Relaxed surfaces of As2OSe2 (P-1)

Miller indices refer to the conventional cell with roughly a = 5.7 Å, b = 8.1 Å, c = 10.8 Å, alpha = 101.3°, beta = 103.3°, gamma = 110.4°. A slab's termination, or an adsorbate's site, needn't be the most stable one. Unless it was free, the lattice is the bulk crystal's, which may come from another functional.

A (10-1) slab (24 As, 12 O and 24 Se atoms), relaxed in r2SCAN+rVV10:
60
Lattice="8.1468 0 0 4.0592 10.1996 0 0 0 28.1442" pbc="T T F"
Se 7.227 7.958 6.928
Se 11.065 7.896 7.255
As 9.095 6.474 7.409
As 5.019 5.516 7.515
Se 3.158 3.903 7.76
Se 6.984 3.981 7.802
As 1.23 1.042 8.214
O 3.02 0.576 8.449
As 5.279 1.155 8.471
O 7.104 0.686 8.787
O 5.085 9.525 8.755
As 6.911 9.056 9.07
O 9.165 9.641 9.093
As 10.951 9.17 9.341
Se 5.208 6.23 9.777
Se 9.018 6.33 9.808
As 3.088 3.745 10.146
As 7.176 4.678 10.067
Se 1.11 2.328 10.299
Se 4.962 2.252 10.615
Se 5.326 9.02 12.236
Se 9.177 8.944 12.551
As 7.201 7.534 12.705
As 3.125 6.598 12.782
Se 9.415 4.96 13.039
Se 5.08 5.049 13.085
As 7.481 2.112 13.507
O 1.12 1.646 13.775
As 3.378 2.22 13.762
O 7.272 0.392 14.045
O 5.201 1.755 14.099
O 3.206 0.501 14.369
As 5.007 10.127 14.382
As 4.992 0.036 14.637
Se 3.305 7.298 15.059
Se 7.117 7.387 15.106
As 9.331 4.813 15.44
As 5.26 5.749 15.362
Se 7.355 3.403 15.593
Se 3.059 3.327 15.908
Se 11.57 10.095 17.53
Se 7.275 10.02 17.845
As 5.297 8.602 17.998
As 9.356 7.669 18.077
Se 7.514 6.018 18.336
Se 3.178 6.117 18.367
As 5.581 3.177 18.803
O 7.367 2.706 19.051
As 1.474 3.292 19.074
O 5.369 1.462 19.357
O 3.3 2.822 19.389
As 7.194 0.992 19.673
O 1.306 1.572 19.695
As 3.096 1.106 19.93
Se 9.548 8.366 20.343
Se 5.228 8.444 20.384
As 3.367 6.832 20.629
As 7.438 5.873 20.735
Se 5.467 4.452 20.89
Se 9.305 4.389 21.216

A (1-10) slab (24 As, 12 O and 24 Se atoms), relaxed in r2SCAN+rVV10:
60
Lattice="8.2432 0 0 4.3997 10.0574 0 0 0 31.7143" pbc="T T F"
Se 10.669 8.276 7.011
As 9.052 6.749 7.905
O 7.783 0.476 8.926
Se 7.264 4.011 8.961
As 11.948 8.756 9.044
Se 7.458 8.059 9.189
Se 10.447 5.771 9.615
As 6.237 1.018 9.802
O 10.505 9.217 10.039
As 5.778 5.418 10.42
As 8.938 4.126 10.648
O 4.205 0.302 11.106
As 8.689 8.541 11.238
Se 4.345 3.656 11.388
Se 7.329 1.426 11.918
Se 7.492 5.488 12.102
As 2.78 0.67 12.212
Se 4.421 7.534 12.263
O 7.131 8.919 12.304
As 5.774 2.843 13.141
As 2.79 6.028 13.274
Se 4.185 1.305 14.14
O 5.813 10.053 14.101
As 5.795 8.247 14.179
Se 9.336 3.405 14.284
Se 9.517 7.471 14.518
Se 4.229 5.22 15.022
As 8.115 0.388 15.147
O 4.312 8.616 15.242
As 7.865 4.836 15.736
As 2.774 3.446 15.978
O 10.727 9.723 16.472
As 10.767 7.894 16.567
Se 6.41 3.062 16.692
Se 1.122 0.811 17.196
Se 9.546 4.877 17.43
As 4.843 0.035 17.535
Se 6.454 6.977 17.574
O 9.226 8.287 17.614
As 7.848 2.254 18.44
As 4.865 5.439 18.573
O 7.908 9.42 19.41
Se 6.218 0.748 19.452
As 7.859 7.612 19.502
Se 3.147 2.794 19.612
Se 3.31 6.856 19.796
Se 6.294 4.626 20.326
As 6.35 9.798 20.476
O 6.434 7.98 20.608
As 9.944 4.155 21.066
As 4.861 2.864 21.294
O 4.534 9.123 21.675
As 4.402 7.264 21.912
Se 8.435 2.511 22.099
Se 3.181 0.223 22.525
As 11.334 9.584 22.67
Se 3.375 4.271 22.753
O 11.099 7.806 22.789
As 1.587 1.533 23.809
Se 8.213 0.006 24.703

A (01-1) slab (16 As, 8 O and 16 Se atoms), relaxed in r2SCAN+rVV10:
40
Lattice="5.719 0 0 -0.5592 10.9634 0 0 0 26.8944" pbc="T T F"
Se 0.647 8.594 6.978
As 4.061 9.495 6.952
Se 3.758 6.14 7.347
O 4.846 0.259 7.379
As 0.266 6.551 8.176
As 3.174 4.023 8.415
O 3.781 9.3 8.723
Se 5.353 3.297 9.069
As 4.642 0.124 9.219
Se 2.285 0.742 9.288
Se -0.122 7.127 10.507
As 3.273 7.902 10.471
Se 2.598 4.62 10.729
O 3.595 9.565 11.158
As 4.797 3.956 11.441
As 1.991 1.433 11.591
Se 4.269 1.722 12.348
O 2.961 7.594 12.329
Se 0.988 10.336 12.814
As 3.225 9.276 12.936
As 1.652 6.34 13.958
Se 3.889 5.28 14.081
Se 1.167 2.931 14.546
O 1.916 8.022 14.565
As 3.445 3.22 15.304
As 0.639 0.697 15.454
O 1.282 6.052 15.737
Se 2.838 0.033 16.166
As 1.604 7.715 16.423
Se 4.999 8.49 16.387
Se 3.151 3.911 17.607
As 0.794 4.529 17.675
Se 0.083 1.356 17.826
O 1.096 6.316 18.171
As 2.262 0.63 18.48
As 4.611 9.065 18.718
O 0.59 4.394 19.516
Se 1.119 9.476 19.547
As 0.816 6.122 19.943
Se 4.23 7.023 19.917

A (20-1) slab (40 As, 20 O and 40 Se atoms), relaxed in r2SCAN+rVV10 with the first 57 atoms held:
100
Lattice="8.1468 0 0 1.882 20.0344 0 0 0 29.6165" pbc="T T F"
As 7.486 0.796 11.738
As 3.082 14.009 11.8
O 9.154 19.029 11.79
O 1.12 0.273 11.88
Se 9.272 15.584 11.909
As 3.384 0.832 12.014
Se 1.268 3.664 12.04
Se 4.94 15.656 11.977
As 2.824 18.488 12.003
Se 5.083 3.737 12.108
O 5.088 19.047 12.137
O 5.201 0.291 12.227
As 3.126 5.311 12.217
Se 5.324 7.791 12.329
As 6.869 18.525 12.279
As 7.199 6.232 12.387
Se 1.029 7.634 12.612
Se 7.356 1.491 14.094
As 1.186 2.893 14.319
Se 3.061 1.334 14.378
As 3.399 10.634 14.428
As 5.259 3.814 14.49
O 3.185 8.833 14.48
Se 3.303 5.388 14.598
O 5.179 10.112 14.57
Se 7.118 5.46 14.667
As 5.001 8.292 14.692
As 7.443 10.671 14.704
Se 5.327 13.503 14.729
O 7.266 8.852 14.826
Se 9.142 13.576 14.797
O 1.113 10.13 14.916
As 7.186 15.15 14.906
As 0.899 8.329 14.968
Se 9.383 17.63 15.018
As 3.112 16.07 15.077
Se 5.089 17.473 15.302
Se 3.268 11.33 16.784
As 5.245 12.732 17.009
As 5.576 0.439 17.117
Se 7.121 11.172 17.067
As 9.318 13.652 17.179
O 7.244 18.672 17.169
Se 7.362 15.227 17.288
O 9.238 19.95 17.259
As 1.474 0.475 17.393
Se 7.504 3.307 17.418
Se 3.03 15.299 17.356
As 9.061 18.131 17.381
Se 3.172 3.38 17.487
O 3.178 18.69 17.515
As 1.216 4.954 17.595
O 5.172 19.969 17.605
Se 3.413 7.434 17.707
As 4.958 18.168 17.657
As 5.289 5.875 17.766
Se 7.266 7.277 17.991
Se 7.136 7.751 7.161
Se 2.867 7.981 7.226
As 1.018 6.435 7.37
As 5.254 10.842 8.993
O 5.078 9.077 9.146
O 7.046 10.415 9.076
As 1.246 10.958 9.319
As 6.956 8.603 9.383
Se 7.216 13.847 9.354
Se 2.901 13.914 9.438
O 0.962 9.166 9.467
O 2.985 10.384 9.543
As 9.068 15.451 9.539
Se 1.047 5.902 9.649
As 2.734 8.521 9.569
As 5.01 16.445 9.705
Se 3.144 18.001 9.653
Se 6.99 17.846 9.937
Se 5.144 11.661 11.356
As 7.119 13.035 11.604
Se 8.997 11.494 11.686
Se 5.454 1.127 19.479
As 7.434 2.525 19.698
As 1.578 10.287 19.703
Se 1.153 0.972 19.763
O 1.285 8.504 19.807
As 3.365 3.479 19.859
O 3.307 9.746 19.918
As 5.591 10.284 19.894
Se 1.406 5.058 19.977
Se 5.221 5.12 20.043
As 3.093 7.891 20.036
Se 3.278 13.23 20.054
O 5.392 8.527 20.209
O 7.364 9.825 20.175
Se 7.157 13.183 20.161
As 5.236 14.676 20.164
As 7.21 7.994 20.302
Se 1.375 10.938 22.096
As 3.173 12.481 22.335
Se 5.176 11 22.451
As 6.831 12.885 22.549
Se 5.385 14.807 22.598
